Relaxed structures from a DFT study of a vacancy of B next to interstitial H in BN (F-43m)

They can include metastable forms, forms that only their symmetry keeps from distorting, and reference structures, such as a clean host or a free molecule. Many lattices were held, and may come from another functional. Learned potentials proposed many of the starting structures, and made any amorphous part.

A supercell with the defect (47 B, 1 H and 48 N atoms, net moment 2 μB), relaxed in HSE06:
96
Lattice="7.2196 -3.6098 3.6098 7.2196 -1.8049 -5.4147 0 9.0245 -1.8049" pbc="T T T"
N 6.317 6.32 -6.312
B 7.218 -1.797 -5.413
B 7.222 1.806 -5.418
B 9.023 3.611 -5.415
B 7.217 5.417 -5.414
B 10.828 5.412 -5.412
B 5.395 7.2 -5.407
N 8.205 -0.964 -4.596
N 6.256 0.986 -4.597
N 9.93 0.905 -4.515
N 8.124 2.71 -4.515
N 6.317 4.511 -4.512
N 9.928 4.513 -4.512
N 4.501 6.304 -4.508
B 9.018 -1.797 -3.603
B 10.827 0.003 -3.612
B 5.426 1.8 -3.611
B 9.027 1.808 -3.619
B 12.634 1.807 -3.61
B 3.609 3.606 -3.606
B 7.221 3.608 -3.611
B 10.834 3.615 -3.61
B 5.41 5.406 -3.605
B 9.023 5.415 -3.609
B 3.602 7.215 -3.605
H 6.835 -0.38 -3.233
N 8.117 -2.705 -2.704
N 11.725 -2.705 -2.716
N 9.927 -0.902 -2.709
N 13.536 -0.89 -2.72
N 4.519 0.898 -2.709
N 11.731 0.904 -2.709
N 6.32 2.707 -2.709
N 9.939 2.718 -2.706
N 4.511 4.508 -2.705
N 8.123 4.511 -2.707
N 2.705 6.314 -2.705
N 6.314 6.303 -2.693
N 6.251 -0.969 -2.639
N 8.212 0.99 -2.638
B 12.644 -3.609 -1.803
B 7.21 -1.826 -1.783
B 10.828 -1.803 -1.807
B 5.394 -0.008 -1.785
B 9.022 -0.01 -1.81
B 12.633 0.003 -1.808
B 3.614 1.804 -1.811
B 7.215 1.806 -1.809
B 10.825 1.801 -1.804
B 1.804 3.609 -1.806
B 5.415 3.607 -1.804
B 9.026 3.612 -1.805
B 3.608 5.412 -1.803
B 7.218 5.408 -1.799
B 1.801 7.219 -1.805
N 11.738 -4.511 -0.898
N 9.929 -2.708 -0.903
N 4.5 -0.907 -0.889
N 8.118 -0.906 -0.904
N 11.726 -0.896 -0.905
N 2.719 0.902 -0.915
N 6.317 0.898 -0.905
N 9.928 0.901 -0.899
N 0.905 2.709 -0.907
N 4.514 2.707 -0.904
N 8.123 2.713 -0.897
N 2.708 4.512 -0.903
N 6.317 4.509 -0.9
N 9.929 4.511 -0.902
N 0.902 6.319 -0.903
N 4.511 6.314 -0.899
B 10.833 -3.61 0
B 5.41 -1.81 0.008
B 9.024 -1.806 0
B 3.604 -0.001 0.003
B 7.218 -0.001 -0.001
B 1.805 1.81 -0.003
B 5.413 1.806 -0.001
B 9.021 1.805 0.001
B 3.61 3.61 -0.001
B 7.218 3.611 0
B 5.415 5.414 0.002
N 8.123 -2.709 0.903
N 2.707 -0.905 0.903
N 6.317 -0.903 0.902
N 9.928 -0.904 0.901
N 4.511 0.903 0.9
N 8.122 0.902 0.9
N 6.317 2.709 0.9
N 4.514 4.513 0.903
N 8.123 4.507 0.895
B 9.026 -3.61 1.803
B 7.22 -1.804 1.806
B 5.412 0.003 1.802
B 7.218 1.81 1.8
N 6.319 -2.706 2.707

A supercell with the defect (47 B, 1 H and 48 N atoms, net moment 2 μB), relaxed in PBEsol:
96
Lattice="7.2196 -3.6098 3.6098 7.2196 -1.8049 -5.4147 0 9.0245 -1.8049" pbc="T T T"
N 6.318 6.32 -6.312
B 7.221 -1.793 -5.407
B 7.221 1.801 -5.412
B 9.022 3.609 -5.414
B 7.218 5.417 -5.413
B 10.827 5.411 -5.412
B 5.398 7.204 -5.408
N 8.202 -0.964 -4.591
N 6.252 0.985 -4.595
N 9.93 0.903 -4.514
N 8.124 2.709 -4.514
N 6.317 4.511 -4.512
N 9.928 4.513 -4.511
N 4.503 6.305 -4.508
B 9.014 -1.793 -3.605
B 10.826 0.002 -3.612
B 5.429 1.797 -3.612
B 9.02 1.8 -3.615
B 12.634 1.808 -3.609
B 3.608 3.605 -3.605
B 7.22 3.607 -3.611
B 10.833 3.614 -3.611
B 5.411 5.407 -3.605
B 9.023 5.416 -3.61
B 3.604 7.216 -3.606
H 6.856 -0.36 -3.25
N 8.117 -2.706 -2.705
N 11.723 -2.704 -2.718
N 9.927 -0.901 -2.709
N 13.535 -0.891 -2.72
N 4.518 0.898 -2.709
N 11.731 0.904 -2.708
N 2.708 2.706 -2.708
N 6.32 2.707 -2.709
N 9.939 2.718 -2.705
N 4.511 4.508 -2.705
N 8.123 4.511 -2.706
N 2.706 6.314 -2.705
N 6.314 6.304 -2.695
N 6.258 -0.961 -2.646
N 8.206 0.983 -2.642
B 12.646 -3.608 -1.799
B 7.211 -1.823 -1.787
B 10.827 -1.802 -1.808
B 5.398 -0.006 -1.788
B 9.016 -0.007 -1.816
B 12.633 0.002 -1.807
B 3.614 1.805 -1.81
B 7.219 1.799 -1.814
B 10.824 1.801 -1.804
B 1.803 3.609 -1.804
B 5.415 3.606 -1.804
B 9.025 3.611 -1.805
B 3.608 5.411 -1.802
B 7.218 5.409 -1.799
B 1.802 7.22 -1.804
N 11.737 -4.511 -0.898
N 9.928 -2.707 -0.903
N 4.502 -0.907 -0.89
N 8.118 -0.905 -0.904
N 11.724 -0.894 -0.906
N 2.72 0.9 -0.915
N 6.318 0.898 -0.905
N 9.929 0.902 -0.899
N 0.904 2.708 -0.905
N 4.514 2.706 -0.904
N 8.124 2.713 -0.897
N 2.708 4.511 -0.902
N 6.317 4.509 -0.9
N 9.93 4.511 -0.902
N 0.903 6.318 -0.902
N 4.511 6.314 -0.9
B 10.833 -3.609 -0.001
B 5.41 -1.809 0.008
B 9.023 -1.805 -0.001
B 3.604 -0.001 0.003
B 7.218 -0.001 -0.001
B 1.8 1.806 0.004
B 5.414 1.805 -0.002
B 9.022 1.805 0.001
B 3.609 3.609 0.001
B 7.218 3.611 0
B 5.415 5.414 0.003
N 8.123 -2.709 0.903
N 2.708 -0.906 0.902
N 6.317 -0.903 0.903
N 4.511 0.903 0.9
N 8.122 0.902 0.901
N 6.317 2.709 0.901
N 4.514 4.513 0.903
N 8.124 4.506 0.894
B 9.025 -3.61 1.804
B 7.22 -1.804 1.808
B 5.412 0.003 1.802
B 7.22 1.809 1.801
N 6.319 -2.706 2.707

A supercell with the defect (47 B, 1 H and 48 N atoms, net moment 2 μB), relaxed in RPBE:
96
Lattice="7.2196 -3.6098 3.6098 7.2196 -1.8049 -5.4147 0 9.0245 -1.8049" pbc="T T T"
N 6.318 6.32 -6.313
B 7.221 -1.793 -5.407
B 7.222 1.801 -5.412
B 9.022 3.61 -5.414
B 7.218 5.417 -5.414
B 10.827 5.412 -5.412
B 5.398 7.203 -5.409
N 8.2 -0.962 -4.589
N 6.255 0.983 -4.593
N 9.93 0.904 -4.514
N 8.124 2.709 -4.514
N 6.317 4.511 -4.512
N 9.928 4.513 -4.512
N 4.503 6.305 -4.508
B 9.014 -1.792 -3.605
B 10.826 0.002 -3.612
B 5.429 1.797 -3.612
B 9.021 1.8 -3.616
B 12.634 1.808 -3.61
B 3.609 3.606 -3.606
B 7.22 3.607 -3.611
B 10.833 3.614 -3.611
B 5.411 5.407 -3.605
B 9.023 5.416 -3.61
B 3.604 7.216 -3.606
H 6.849 -0.367 -3.243
N 8.118 -2.705 -2.705
N 11.724 -2.704 -2.717
N 9.926 -0.901 -2.709
N 13.535 -0.891 -2.719
N 4.518 0.898 -2.709
N 11.731 0.904 -2.709
N 2.708 2.706 -2.708
N 6.32 2.706 -2.709
N 9.939 2.717 -2.705
N 4.511 4.508 -2.705
N 8.123 4.511 -2.707
N 2.706 6.314 -2.705
N 6.314 6.304 -2.695
N 6.259 -0.961 -2.647
N 8.204 0.981 -2.644
B 12.647 -3.608 -1.799
B 7.212 -1.823 -1.786
B 10.827 -1.802 -1.808
B 5.397 -0.006 -1.788
B 9.016 -0.007 -1.816
B 12.633 0.002 -1.807
B 3.614 1.805 -1.81
B 7.219 1.799 -1.815
B 10.825 1.801 -1.805
B 1.803 3.609 -1.804
B 5.415 3.606 -1.804
B 9.026 3.611 -1.805
B 3.608 5.412 -1.802
B 7.218 5.409 -1.799
B 1.802 7.22 -1.804
N 11.738 -4.511 -0.898
N 9.929 -2.707 -0.903
N 4.502 -0.907 -0.89
N 8.118 -0.905 -0.905
N 11.725 -0.895 -0.906
N 2.719 0.901 -0.915
N 6.318 0.898 -0.905
N 9.929 0.902 -0.899
N 0.904 2.708 -0.905
N 4.514 2.706 -0.904
N 8.124 2.713 -0.897
N 2.708 4.511 -0.902
N 6.317 4.509 -0.9
N 9.93 4.511 -0.902
N 0.903 6.319 -0.902
N 4.511 6.314 -0.9
B 10.833 -3.609 -0.001
B 5.41 -1.809 0.008
B 9.023 -1.805 -0.001
B 3.604 0 0.003
B 7.218 -0.001 -0.001
B 1.8 1.807 0.004
B 5.414 1.805 -0.002
B 9.022 1.805 0.001
B 3.609 3.609 0
B 7.218 3.611 0
B 5.415 5.414 0.003
N 8.123 -2.709 0.903
N 2.708 -0.906 0.902
N 6.317 -0.903 0.903
N 4.511 0.903 0.9
N 8.122 0.902 0.901
N 6.317 2.709 0.901
N 4.514 4.513 0.903
N 8.124 4.506 0.895
B 9.025 -3.61 1.804
B 7.22 -1.804 1.808
B 5.413 0.003 1.802
B 7.22 1.809 1.801
N 6.319 -2.706 2.708

A supercell with the defect (47 B, 1 H and 48 N atoms, net moment 2 μB), relaxed in r2SCAN:
96
Lattice="7.2196 -3.6098 3.6098 7.2196 -1.8049 -5.4147 0 9.0245 -1.8049" pbc="T T T"
N 6.318 6.32 -6.313
B 7.22 -1.794 -5.41
B 7.221 1.803 -5.414
B 9.022 3.61 -5.415
B 7.217 5.417 -5.414
B 10.827 5.412 -5.412
B 5.397 7.202 -5.408
N 8.204 -0.965 -4.594
N 6.253 0.986 -4.597
N 9.93 0.904 -4.515
N 8.124 2.709 -4.514
N 6.317 4.511 -4.512
N 9.928 4.513 -4.512
N 4.503 6.305 -4.508
B 9.016 -1.794 -3.605
B 10.826 0.003 -3.613
B 5.428 1.798 -3.612
B 9.023 1.804 -3.618
B 12.634 1.808 -3.61
B 3.609 3.605 -3.606
B 7.22 3.608 -3.611
B 10.833 3.615 -3.611
B 5.411 5.407 -3.605
B 9.023 5.416 -3.609
B 3.603 7.216 -3.606
H 6.839 -0.378 -3.236
N 8.117 -2.705 -2.705
N 11.724 -2.704 -2.717
N 9.926 -0.901 -2.709
N 13.535 -0.891 -2.72
N 4.519 0.898 -2.709
N 11.731 0.904 -2.709
N 6.32 2.706 -2.709
N 9.939 2.718 -2.706
N 4.512 4.508 -2.705
N 8.123 4.511 -2.707
N 2.706 6.314 -2.705
N 6.314 6.303 -2.694
N 6.255 -0.966 -2.642
N 8.211 0.988 -2.638
B 12.646 -3.608 -1.8
B 7.211 -1.825 -1.785
B 10.827 -1.803 -1.808
B 5.396 -0.007 -1.786
B 9.019 -0.008 -1.813
B 12.632 0.003 -1.808
B 3.614 1.805 -1.81
B 7.217 1.802 -1.812
B 10.825 1.802 -1.804
B 1.803 3.609 -1.805
B 5.415 3.607 -1.804
B 9.026 3.612 -1.805
B 3.608 5.412 -1.802
B 7.218 5.409 -1.799
B 1.802 7.22 -1.805
N 11.738 -4.511 -0.898
N 9.929 -2.708 -0.903
N 4.502 -0.907 -0.89
N 8.118 -0.906 -0.904
N 11.725 -0.895 -0.906
N 2.72 0.901 -0.915
N 6.317 0.898 -0.905
N 9.929 0.902 -0.899
N 0.904 2.708 -0.906
N 4.514 2.707 -0.904
N 8.124 2.713 -0.897
N 2.708 4.512 -0.903
N 6.317 4.509 -0.9
N 9.93 4.511 -0.903
N 0.902 6.319 -0.903
N 4.511 6.314 -0.899
B 10.833 -3.609 -0.001
B 5.41 -1.809 0.008
B 9.024 -1.806 0
B 3.604 -0.001 0.003
B 7.218 -0.001 -0.001
B 1.802 1.808 0.001
B 5.414 1.806 -0.002
B 9.022 1.805 0.001
B 3.609 3.61 0
B 7.218 3.612 0
B 5.415 5.414 0.003
N 8.123 -2.709 0.903
N 2.708 -0.906 0.902
N 6.317 -0.903 0.903
N 9.928 -0.904 0.901
N 4.511 0.904 0.9
N 8.122 0.902 0.901
N 6.317 2.709 0.9
N 4.514 4.513 0.903
N 8.124 4.506 0.895
B 9.026 -3.61 1.803
B 7.22 -1.804 1.807
B 5.412 0.003 1.802
B 7.219 1.809 1.801
N 6.319 -2.706 2.707
